Relaxed surfaces of Ti2BC (P-3m1)

Miller indices refer to the conventional cell with roughly a = 3.0 Å, c = 10.6 Å. A slab's termination, or an adsorbate's site, needn't be the most stable one. Unless it was free, the lattice is the bulk crystal's, which may come from another functional.

A (0001) slab (2 B, 2 C and 4 Ti atoms), relaxed in r2SCAN:
8
Lattice="3.0597 0 0 -1.5299 2.6498 0 0 0 22.653" pbc="T T F"
Ti 1.53 0.883 7.372
C 0 1.767 8.397
Ti 0 0 9.703
B 1.53 0.883 11.31
B 0 1.767 11.343
Ti 0 0 12.95
C 1.53 0.883 14.256
Ti 0 1.767 15.281
